Relaxed structures from a DFT study of Fe on Si's site in SiC (P63mc); 4H polytype, hexagonal (h) Si site

They can include metastable forms, forms that only their symmetry keeps from distorting, and reference structures, such as a clean host or a free molecule. Many lattices were held, and may come from another functional.

A supercell with the defect (36 C, 1 Fe and 35 Si atoms, charge -1, net moment 5 μB), relaxed in r2SCAN:
72
Lattice="9.228 0 0 4.614 7.9917 0 0 0 10.0714" pbc="T T T"
Si 3.074 0.001 0.006
Si 6.155 0.001 0.006
Si 1.545 2.667 0.009
Si 4.614 2.667 0.006
Si 7.684 2.667 0.009
Si 3.08 5.325 0.006
Si 6.149 5.325 0.006
Si 9.228 5.324 0.006
Si 4.614 7.983 0.009
C 1.624 2.712 1.852
C 4.614 2.658 1.892
C 7.605 2.713 1.852
C 6.157 5.33 1.892
C 9.228 5.327 1.89
C 12.3 5.329 1.892
C 4.614 7.892 1.852
C 7.691 7.991 1.89
C 10.766 7.991 1.89
Si 3.07 1.784 2.513
Si 6.159 1.784 2.513
Fe 9.228 1.775 2.525
Si 4.614 4.439 2.512
Si 7.686 4.429 2.513
Si 10.771 4.429 2.513
Si 6.141 7.104 2.513
Si 9.228 7.103 2.516
Si 12.315 7.104 2.513
C 3.076 1.777 4.413
C 6.153 1.777 4.413
C 4.614 4.439 4.411
C 7.69 4.438 4.413
C 10.767 4.437 4.413
C 6.151 7.103 4.413
C 9.228 7.103 4.413
C 12.306 7.103 4.413
C 9.228 1.775 4.524
Si 3.073 0.001 5.031
Si 6.156 0.001 5.031
Si 9.228 0.007 5.045
Si 4.614 2.661 5.03
Si 7.697 2.659 5.045
Si 10.76 2.659 5.045
Si 6.154 5.328 5.03
Si 9.228 5.323 5.031
Si 12.303 5.328 5.03
C 3.076 -0.001 6.923
C 6.153 -0.001 6.923
C 1.548 2.669 6.938
C 4.614 2.663 6.918
C 7.681 2.669 6.938
C 3.076 5.327 6.918
C 6.153 5.327 6.918
C 9.228 5.327 6.923
C 4.614 7.98 6.938
Si 1.537 0.888 7.561
Si 4.614 0.889 7.554
Si 7.692 0.888 7.561
Si 9.228 3.549 7.561
Si 3.081 3.554 7.556
Si 6.147 3.554 7.556
Si 4.614 6.209 7.556
Si 7.689 6.214 7.554
Si 10.768 6.214 7.554
C 1.539 0.887 9.45
C 4.614 0.888 9.448
C 7.69 0.887 9.45
C 3.084 3.556 9.437
C 6.144 3.556 9.437
C 9.228 3.552 9.45
C 4.614 6.206 9.437
C 7.69 6.215 9.449
C 10.767 6.215 9.448

A supercell with the defect (128 C, 1 Fe and 127 Si atoms, charge -1, net moment 5 μB), relaxed in r2SCAN:
256
Lattice="12.304 0 0 6.152 10.6556 0 0 0 20.1428" pbc="T T T"
Si 3.071 0.002 0.005
Si 6.151 0.001 0.003
Si 9.231 0.001 0.005
Si 1.544 2.667 0.008
Si 4.612 2.666 0.002
Si 7.69 2.666 0.002
Si 10.759 2.666 0.008
Si 3.077 5.325 0.002
Si 6.151 5.327 0
Si 9.225 5.325 0.003
Si 12.303 5.322 0.005
Si 4.616 7.991 0.002
Si 7.686 7.991 0.003
Si 10.764 7.99 0.003
Si 13.842 7.99 0.003
Si 6.151 10.648 0.008
C 3.076 0 1.889
C 9.227 -0.001 1.889
C 1.63 2.717 1.85
C 4.627 2.663 1.888
C 7.678 2.662 1.888
C 10.675 2.716 1.851
C 6.152 5.328 1.886
C 9.223 5.339 1.888
C 12.304 5.327 1.889
C 15.385 5.34 1.888
C 7.698 7.982 1.888
C 10.766 7.992 1.889
C 13.841 7.992 1.889
C 16.91 7.982 1.888
C 6.152 10.551 1.851
C 12.303 10.654 1.889
Si 3.075 1.785 2.513
Si 6.153 1.778 2.517
Si 9.232 1.785 2.513
Fe 12.306 1.777 2.521
Si 4.614 4.44 2.514
Si 7.692 4.44 2.514
Si 10.759 4.433 2.512
Si 13.85 4.434 2.513
Si 6.153 7.106 2.514
Si 9.226 7.103 2.516
Si 12.304 7.1 2.517
Si 15.382 7.104 2.517
Si 7.68 9.766 2.512
Si 10.763 9.77 2.517
Si 13.845 9.77 2.517
Si 16.928 9.767 2.513
C 3.079 1.779 4.413
C 6.154 1.778 4.414
C 9.229 1.779 4.413
C 4.616 4.442 4.412
C 7.692 4.442 4.412
C 10.766 4.441 4.413
C 13.846 4.441 4.413
C 6.154 7.105 4.412
C 9.229 7.105 4.413
C 12.306 7.105 4.413
C 15.382 7.105 4.414
C 7.69 9.768 4.413
C 10.767 9.769 4.413
C 13.844 9.769 4.413
C 16.921 9.768 4.413
C 12.306 1.778 4.523
Si 3.072 0.003 5.029
Si 6.153 0.001 5.032
Si 9.233 0.003 5.029
Si 12.305 0.008 5.041
Si 4.612 2.664 5.033
Si 7.694 2.664 5.033
Si 10.773 2.661 5.041
Si 13.837 2.661 5.042
Si 3.075 5.327 5.033
Si 6.153 5.329 5.032
Si 9.231 5.327 5.032
Si 12.305 5.323 5.029
Si 4.615 7.996 5.033
Si 7.69 7.996 5.032
Si 10.766 7.992 5.032
Si 13.843 7.992 5.032
C 3.076 0 6.924
C 6.152 0 6.924
C 9.229 0 6.924
C 1.548 2.67 6.94
C 4.615 2.665 6.925
C 7.689 2.665 6.925
C 10.757 2.67 6.94
C 3.078 5.328 6.925
C 6.152 5.328 6.924
C 9.227 5.328 6.925
C 12.304 5.327 6.924
C 4.615 7.99 6.925
C 7.69 7.991 6.925
C 10.766 7.992 6.924
C 13.842 7.992 6.924
C 6.152 10.645 6.94
Si 1.536 0.888 7.554
Si 4.612 0.888 7.551
Si 7.69 0.888 7.551
Si 10.767 0.888 7.554
Si 12.303 3.549 7.554
Si 3.078 3.552 7.559
Si 6.151 3.551 7.552
Si 9.225 3.552 7.559
Si 4.613 6.215 7.552
Si 7.69 6.215 7.552
Si 10.765 6.214 7.551
Si 13.841 6.214 7.551
Si 6.151 8.877 7.559
Si 9.226 8.88 7.551
Si 12.303 8.879 7.551
Si 15.38 8.88 7.551
C 4.612 0.887 9.448
C 7.688 0.886 9.448
C 6.15 3.55 9.449
C 4.612 6.214 9.449
C 7.688 6.214 9.449
C 10.764 6.214 9.448
C 13.84 6.214 9.448
C 9.226 8.878 9.448
C 12.302 8.878 9.447
C 15.378 8.878 9.448
C 1.537 0.886 9.452
C 10.763 0.886 9.452
C 3.077 3.552 9.454
C 9.223 3.552 9.454
C 12.302 3.551 9.452
C 6.15 8.874 9.454
Si 3.075 -0.001 10.071
Si 6.151 -0.001 10.069
Si 9.227 -0.001 10.071
Si 1.538 2.663 10.071
Si 4.614 2.663 10.072
Si 7.688 2.663 10.072
Si 10.764 2.663 10.071
Si 3.076 5.327 10.072
Si 6.151 5.327 10.07
Si 9.226 5.327 10.072
Si 12.303 5.327 10.071
Si 4.613 7.99 10.072
Si 7.689 7.99 10.072
Si 10.765 7.991 10.069
Si 13.841 7.991 10.069
Si 6.151 10.654 10.071
C 0 0 11.96
C 3.076 0 11.959
C 6.152 -0.001 11.958
C 9.227 0 11.959
C 1.538 2.664 11.96
C 4.614 2.663 11.96
C 7.689 2.663 11.96
C 10.766 2.664 11.96
C 3.076 5.328 11.96
C 6.152 5.328 11.959
C 9.228 5.328 11.96
C 12.304 5.328 11.959
C 4.613 7.991 11.96
C 7.691 7.991 11.96
C 10.766 7.992 11.958
C 13.841 7.992 11.958
Si 3.077 1.776 12.59
Si 6.153 1.776 12.59
Si 9.229 1.776 12.59
Si 12.305 1.777 12.59
Si 4.615 4.44 12.59
Si 7.691 4.44 12.59
Si 10.767 4.44 12.59
Si 13.842 4.44 12.59
Si 6.153 7.104 12.59
Si 9.229 7.105 12.59
Si 12.305 7.104 12.59
Si 15.38 7.105 12.59
Si 7.691 9.768 12.59
Si 10.767 9.768 12.59
Si 13.842 9.768 12.59
Si 16.919 9.768 12.59
C 3.078 1.777 14.482
C 6.154 1.776 14.481
C 9.23 1.777 14.482
C 12.306 1.778 14.482
C 4.616 4.442 14.482
C 7.692 4.442 14.482
C 10.768 4.442 14.482
C 13.844 4.442 14.482
C 6.154 7.106 14.482
C 9.231 7.106 14.481
C 12.306 7.106 14.483
C 15.381 7.106 14.481
C 7.692 9.77 14.482
C 10.768 9.769 14.483
C 13.844 9.769 14.483
C 16.92 9.77 14.482
Si 0.001 0.001 15.109
Si 3.077 0.001 15.109
Si 6.153 0.001 15.109
Si 9.229 0.001 15.109
Si 1.539 2.665 15.109
Si 4.616 2.664 15.107
Si 7.691 2.664 15.107
Si 10.767 2.665 15.109
Si 3.077 5.33 15.107
Si 6.153 5.329 15.108
Si 9.23 5.33 15.107
Si 12.305 5.329 15.109
Si 4.614 7.993 15.107
Si 7.692 7.993 15.107
Si 10.767 7.993 15.109
Si 13.843 7.993 15.109
C 0 0 16.992
C 3.076 0 16.993
C 6.152 0 16.994
C 9.228 0 16.993
C 1.539 2.665 16.992
C 4.616 2.663 16.989
C 7.689 2.663 16.989
C 10.766 2.664 16.992
C 3.076 5.33 16.989
C 6.152 5.328 16.992
C 9.228 5.33 16.989
C 12.304 5.328 16.993
C 4.613 7.991 16.989
C 7.692 7.991 16.989
C 10.766 7.992 16.995
C 13.842 7.992 16.994
Si 1.537 0.888 17.631
Si 4.613 0.888 17.628
Si 7.69 0.888 17.628
Si 10.766 0.888 17.631
Si 3.079 3.553 17.622
Si 6.152 3.551 17.626
Si 9.224 3.553 17.623
Si 12.303 3.551 17.631
Si 4.613 6.215 17.626
Si 7.69 6.215 17.626
Si 10.765 6.214 17.628
Si 13.841 6.214 17.628
Si 6.151 8.876 17.623
Si 9.227 8.879 17.628
Si 12.303 8.879 17.629
Si 15.38 8.879 17.628
C 1.536 0.886 19.517
C 4.612 0.887 19.519
C 7.688 0.886 19.519
C 10.764 0.886 19.517
C 12.302 3.55 19.517
C 3.082 3.555 19.502
C 6.15 3.55 19.515
C 9.218 3.555 19.502
C 4.612 6.214 19.516
C 7.688 6.214 19.516
C 10.764 6.214 19.519
C 13.84 6.214 19.519
C 6.15 8.869 19.502
C 9.226 8.878 19.519
C 12.302 8.878 19.52
C 15.378 8.878 19.519

A supercell with the defect (36 C, 1 Fe and 35 Si atoms, charge -1, net moment 5 μB), relaxed in HSE06 with r2SCAN's correction to the forces for the k-mesh:
72
Lattice="9.2062 0 0 4.6031 7.9728 0 0 0 10.0483" pbc="T T T"
Si 3.063 -0.001 0.005
Si 6.137 -0.001 0.005
Si 1.54 2.66 0.006
Si 4.6 2.66 0.005
Si 7.66 2.661 0.006
Si 3.069 5.311 0.005
Si 6.13 5.311 0.005
Si 9.203 5.31 0.005
Si 4.6 7.961 0.006
C 1.621 2.707 1.845
C 7.584 2.708 1.845
C 4.603 7.87 1.845
C 3.069 -0.001 1.886
C 6.137 -0.001 1.886
C 4.603 2.652 1.887
C 6.142 5.317 1.887
C 9.206 5.315 1.886
C 12.27 5.317 1.887
Si 3.067 1.783 2.506
Si 6.145 1.784 2.506
Fe 9.209 1.774 2.519
Si 4.605 4.431 2.506
Si 7.668 4.422 2.506
Si 10.749 4.422 2.506
Si 6.129 7.088 2.506
Si 9.209 7.089 2.51
Si 12.289 7.088 2.506
C 3.074 1.779 4.402
C 6.145 1.779 4.402
C 4.609 4.435 4.399
C 7.677 4.434 4.402
C 10.748 4.433 4.402
C 6.142 7.093 4.402
C 9.212 7.093 4.402
C 12.283 7.093 4.402
C 9.212 1.778 4.519
Si 3.069 0.005 5.018
Si 6.144 0.005 5.018
Si 9.209 0.01 5.035
Si 4.606 2.659 5.017
Si 7.681 2.657 5.035
Si 10.737 2.657 5.035
Si 6.142 5.32 5.017
Si 9.209 5.315 5.018
Si 12.276 5.319 5.017
C 3.069 0 6.906
C 6.138 0 6.906
C 1.545 2.663 6.923
C 4.604 2.657 6.901
C 7.662 2.663 6.923
C 3.069 5.315 6.901
C 6.139 5.315 6.901
C 9.207 5.315 6.906
C 4.604 7.961 6.923
Si 1.531 0.884 7.542
Si 4.601 0.885 7.536
Si 7.671 0.884 7.542
Si 3.072 3.544 7.538
Si 6.13 3.544 7.538
Si 9.204 3.54 7.542
Si 4.601 6.192 7.538
Si 7.669 6.198 7.536
Si 10.74 6.198 7.536
C 1.529 0.88 9.427
C 4.597 0.881 9.426
C 7.665 0.88 9.427
C 3.071 3.543 9.414
C 6.122 3.543 9.413
C 9.2 3.539 9.427
C 4.597 6.186 9.413
C 7.665 6.196 9.426
C 10.735 6.196 9.426

A supercell with the defect (36 C, 1 Fe and 35 Si atoms, charge -1, net moment 5 μB), relaxed in PBEsol with r2SCAN's correction to the forces for the k-mesh:
72
Lattice="9.2371 0 0 4.6185 7.9995 0 0 0 10.0796" pbc="T T T"
Si 1.539 2.666 0.009
Si 4.615 2.668 0.007
Si 7.692 2.666 0.009
Si 3.078 5.329 0.007
Si 6.151 5.329 0.007
Si 9.233 5.328 0.005
Si 4.615 7.994 0.009
Si 7.691 7.999 0.005
Si 10.776 7.999 0.005
C 1.614 2.709 1.858
C 4.619 2.66 1.894
C 7.625 2.706 1.858
C 6.163 5.335 1.894
C 9.237 5.333 1.891
C 12.311 5.336 1.894
C 4.618 7.916 1.858
C 7.698 7.998 1.891
C 10.776 7.998 1.891
Si 3.073 1.785 2.516
Si 6.17 1.785 2.516
Fe 9.241 1.78 2.524
Si 4.621 4.446 2.514
Si 7.699 4.434 2.516
Si 10.78 4.435 2.516
Si 6.15 7.117 2.516
Si 9.24 7.112 2.517
Si 12.329 7.117 2.516
C 3.085 1.785 4.416
C 6.165 1.785 4.416
C 7.703 4.45 4.415
C 10.784 4.45 4.415
C 4.625 4.45 4.414
C 6.163 7.117 4.415
C 9.244 7.117 4.416
C 12.324 7.117 4.416
C 9.243 1.784 4.506
Si 3.079 0.006 5.035
Si 6.165 0.006 5.035
Si 9.24 0.011 5.042
Si 4.622 2.668 5.034
Si 7.707 2.667 5.043
Si 10.774 2.667 5.042
Si 6.163 5.338 5.034
Si 9.24 5.333 5.035
Si 12.318 5.338 5.034
C 3.08 0 6.928
C 6.159 0 6.928
C 1.549 2.671 6.939
C 4.619 2.666 6.924
C 7.69 2.671 6.94
C 3.079 5.333 6.924
C 6.159 5.333 6.924
C 9.238 5.333 6.928
C 4.619 7.99 6.939
Si 1.536 0.887 7.564
Si 4.617 0.888 7.561
Si 7.697 0.887 7.564
Si 3.082 3.555 7.562
Si 6.152 3.555 7.562
Si 9.235 3.551 7.564
Si 4.616 6.214 7.562
Si 7.694 6.219 7.561
Si 10.776 6.219 7.56
C 3.079 3.554 9.446
C 6.145 3.553 9.446
C 4.612 6.209 9.446
C 1.534 0.883 9.455
C 4.612 0.884 9.456
C 7.69 0.883 9.455
C 9.231 3.551 9.455
C 7.69 6.216 9.456
C 10.77 6.216 9.456
